Relaxed structures from a DFT study of CH4 adsorbed on bare Cu(111)

They can include metastable forms and reference structures, such as a clean host or a free molecule. Learned potentials proposed many of the starting structures, and made any amorphous part.

A slab (CCu64H4), relaxed in r2SCAN+rVV10 with the first 32 atoms held:
69
Lattice="10.07 0 0 -5.035 8.7209 0 0 0 23" pbc="T T F"
Cu 0 1.454 5
Cu 2.518 1.454 5
Cu 5.035 1.454 5
Cu 7.553 1.454 5
Cu -1.259 3.634 5
Cu 1.259 3.634 5
Cu 3.776 3.634 5
Cu 6.294 3.634 5
Cu -2.518 5.814 5
Cu 0 5.814 5
Cu 2.518 5.814 5
Cu 5.035 5.814 5
Cu -3.776 7.994 5
Cu -1.259 7.994 5
Cu 1.259 7.994 5
Cu 3.776 7.994 5
Cu 1.259 0.727 7.056
Cu 3.776 0.727 7.056
Cu 6.294 0.727 7.056
Cu 8.811 0.727 7.056
Cu 0 2.907 7.056
Cu 2.518 2.907 7.056
Cu 5.035 2.907 7.056
Cu 7.553 2.907 7.056
Cu -1.259 5.087 7.056
Cu 1.259 5.087 7.056
Cu 3.776 5.087 7.056
Cu 6.294 5.087 7.056
Cu -2.518 7.267 7.056
Cu 0 7.267 7.056
Cu 2.518 7.267 7.056
Cu 5.035 7.267 7.056
Cu 2.482 0.022 9.097
Cu 4.999 0.022 9.097
Cu 7.515 0.022 9.096
Cu 10.034 0.021 9.098
Cu 1.222 2.202 9.098
Cu 3.74 2.201 9.098
Cu 6.257 2.201 9.097
Cu 8.775 2.202 9.097
Cu -0.037 4.382 9.098
Cu 2.481 4.381 9.098
Cu 4.998 4.381 9.098
Cu 7.516 4.381 9.097
Cu -1.295 6.562 9.097
Cu 1.222 6.562 9.097
Cu 3.74 6.562 9.098
Cu 6.257 6.562 9.099
Cu -0.046 1.482 11.128
Cu 2.472 1.481 11.128
Cu 4.99 1.48 11.128
Cu 7.506 1.48 11.128
Cu -1.305 3.66 11.129
Cu 1.212 3.661 11.128
Cu 3.73 3.66 11.128
Cu 6.248 3.659 11.127
Cu -2.561 5.839 11.124
Cu -0.046 5.841 11.129
Cu 2.47 5.84 11.128
Cu 4.988 5.838 11.126
Cu -3.821 8.024 11.125
Cu -1.303 8.021 11.127
Cu 1.213 8.021 11.128
Cu 3.729 8.022 11.123
H 5.574 5.873 14.003
H -3.594 7.405 14.046
H 4.697 7.42 14.071
C 5.587 6.887 14.405
H 5.603 6.846 15.493

A slab (CCu64H4), relaxed in r2SCAN+rVV10 with the first 32 atoms held:
69
Lattice="10.07 0 0 -5.035 8.7209 0 0 0 23" pbc="T T F"
Cu 0 1.454 5
Cu 2.518 1.454 5
Cu 5.035 1.454 5
Cu 7.553 1.454 5
Cu -1.259 3.634 5
Cu 1.259 3.634 5
Cu 3.776 3.634 5
Cu 6.294 3.634 5
Cu -2.518 5.814 5
Cu 0 5.814 5
Cu 2.518 5.814 5
Cu 5.035 5.814 5
Cu -3.776 7.994 5
Cu -1.259 7.994 5
Cu 1.259 7.994 5
Cu 3.776 7.994 5
Cu 1.259 0.727 7.056
Cu 3.776 0.727 7.056
Cu 6.294 0.727 7.056
Cu 8.811 0.727 7.056
Cu 0 2.907 7.056
Cu 2.518 2.907 7.056
Cu 5.035 2.907 7.056
Cu 7.553 2.907 7.056
Cu -1.259 5.087 7.056
Cu 1.259 5.087 7.056
Cu 3.776 5.087 7.056
Cu 6.294 5.087 7.056
Cu -2.518 7.267 7.056
Cu 0 7.267 7.056
Cu 2.518 7.267 7.056
Cu 5.035 7.267 7.056
Cu 2.481 0.02 9.098
Cu 4.998 0.021 9.098
Cu 7.516 0.021 9.097
Cu 10.033 0.021 9.098
Cu 1.221 2.202 9.097
Cu 3.74 2.201 9.099
Cu 6.257 2.201 9.099
Cu 8.775 2.201 9.097
Cu -0.037 4.382 9.097
Cu 2.48 4.382 9.097
Cu 4.998 4.382 9.098
Cu 7.517 4.382 9.097
Cu -1.295 6.561 9.098
Cu 1.222 6.561 9.097
Cu 3.739 6.562 9.098
Cu 6.257 6.562 9.098
Cu -0.046 1.48 11.129
Cu 2.469 1.479 11.125
Cu 4.989 1.478 11.128
Cu 7.509 1.479 11.126
Cu -1.304 3.66 11.128
Cu 1.212 3.66 11.128
Cu 3.729 3.663 11.124
Cu 6.25 3.662 11.124
Cu -2.563 5.84 11.129
Cu -0.046 5.84 11.128
Cu 2.471 5.841 11.129
Cu 4.989 5.841 11.128
Cu -3.823 8.021 11.129
Cu -1.305 8.02 11.127
Cu 1.214 8.019 11.127
Cu 3.73 8.021 11.129
H 5.203 1.468 13.916
H 3.822 2.577 14.092
H 5.485 3.209 14.153
C 4.842 2.369 14.415
H 4.86 2.215 15.493

A slab (CCu64H4), relaxed in rev-vdW-DF2 with the first 32 atoms held:
69
Lattice="10.204 0 0 -5.102 8.8369 0 0 0 23.3059" pbc="T T F"
Cu 0 1.473 5.066
Cu 2.551 1.473 5.066
Cu 5.102 1.473 5.066
Cu 7.653 1.473 5.066
Cu -1.276 3.682 5.066
Cu 1.276 3.682 5.066
Cu 3.826 3.682 5.066
Cu 6.378 3.682 5.066
Cu -2.551 5.891 5.066
Cu 0 5.891 5.066
Cu 2.551 5.891 5.066
Cu 5.102 5.891 5.066
Cu -3.826 8.1 5.066
Cu -1.276 8.1 5.066
Cu 1.276 8.1 5.066
Cu 3.826 8.1 5.066
Cu 1.276 0.737 7.15
Cu 3.826 0.737 7.15
Cu 6.378 0.737 7.15
Cu 8.928 0.737 7.15
Cu 0 2.946 7.15
Cu 2.551 2.946 7.15
Cu 5.102 2.946 7.15
Cu 7.653 2.946 7.15
Cu -1.276 5.155 7.15
Cu 1.276 5.155 7.15
Cu 3.826 5.155 7.15
Cu 6.378 5.155 7.15
Cu -2.551 7.364 7.15
Cu 0 7.364 7.15
Cu 2.552 7.364 7.15
Cu 5.102 7.364 7.15
Cu 2.518 0.019 9.216
Cu 5.068 0.019 9.216
Cu 7.62 0.019 9.216
Cu 10.172 0.019 9.216
Cu 1.243 2.229 9.216
Cu 3.793 2.228 9.216
Cu 6.344 2.229 9.216
Cu 8.896 2.229 9.216
Cu -0.033 4.437 9.217
Cu 2.518 4.437 9.216
Cu 5.069 4.437 9.216
Cu 7.62 4.438 9.217
Cu -1.309 6.647 9.217
Cu 1.242 6.646 9.216
Cu 3.794 6.646 9.216
Cu 6.345 6.646 9.216
Cu -0.039 1.496 11.274
Cu 2.511 1.496 11.277
Cu 5.062 1.496 11.275
Cu 7.613 1.498 11.272
Cu -1.315 3.705 11.277
Cu 1.236 3.705 11.277
Cu 3.787 3.705 11.277
Cu 6.337 3.705 11.277
Cu -2.591 5.914 11.277
Cu -0.04 5.914 11.277
Cu 2.511 5.914 11.275
Cu 5.062 5.914 11.277
Cu -3.866 8.123 11.277
Cu -1.316 8.123 11.277
Cu 1.234 8.122 11.272
Cu 3.789 8.122 11.272
H 7.767 1.041 14.394
H 1.826 8.296 14.429
H 3.615 8.36 14.365
C 7.817 0.009 14.764
H 7.857 0.012 15.86

A slab (CCu64H4), relaxed in vdW-DF2 with the first 32 atoms held:
69
Lattice="10.6168 0 0 -5.3084 9.1944 0 0 0 24.2489" pbc="T T F"
Cu 0 1.533 5.271
Cu 2.655 1.533 5.271
Cu 5.308 1.533 5.271
Cu 7.963 1.533 5.271
Cu -1.327 3.831 5.271
Cu 1.327 3.831 5.271
Cu 3.981 3.831 5.271
Cu 6.636 3.831 5.271
Cu -2.655 6.13 5.271
Cu 0 6.13 5.271
Cu 2.655 6.13 5.271
Cu 5.308 6.13 5.271
Cu -3.981 8.428 5.271
Cu -1.327 8.428 5.271
Cu 1.327 8.428 5.271
Cu 3.981 8.428 5.271
Cu 1.327 0.766 7.439
Cu 3.981 0.766 7.439
Cu 6.636 0.766 7.439
Cu 9.289 0.766 7.439
Cu 0 3.065 7.439
Cu 2.655 3.065 7.439
Cu 5.308 3.065 7.439
Cu 7.963 3.065 7.439
Cu -1.327 5.363 7.439
Cu 1.327 5.363 7.439
Cu 3.981 5.363 7.439
Cu 6.636 5.363 7.439
Cu -2.655 7.662 7.439
Cu 0 7.662 7.439
Cu 2.655 7.662 7.439
Cu 5.308 7.662 7.439
Cu 2.631 0.013 9.588
Cu 5.285 0.013 9.587
Cu 7.94 0.013 9.587
Cu 10.595 0.013 9.587
Cu 1.305 2.312 9.588
Cu 3.958 2.312 9.588
Cu 6.612 2.312 9.587
Cu 9.268 2.312 9.587
Cu -0.023 4.61 9.589
Cu 2.632 4.609 9.588
Cu 5.286 4.61 9.588
Cu 7.94 4.61 9.589
Cu -1.35 6.909 9.588
Cu 1.304 6.908 9.587
Cu 3.959 6.908 9.587
Cu 6.613 6.909 9.589
Cu -0.022 1.545 11.741
Cu 2.632 1.545 11.743
Cu 5.285 1.545 11.741
Cu 7.94 1.547 11.736
Cu -1.35 3.844 11.743
Cu 1.305 3.844 11.742
Cu 3.959 3.844 11.743
Cu 6.613 3.844 11.743
Cu -2.677 6.142 11.743
Cu -0.023 6.142 11.742
Cu 2.632 6.142 11.74
Cu 5.286 6.142 11.743
Cu -4.004 8.441 11.743
Cu -1.35 8.441 11.743
Cu 1.302 8.44 11.735
Cu 3.961 8.44 11.736
H 7.936 1.016 15.022
H 1.705 8.689 15.014
H 3.484 8.65 15.018
C 2.604 9.182 15.384
H 2.602 9.178 16.474
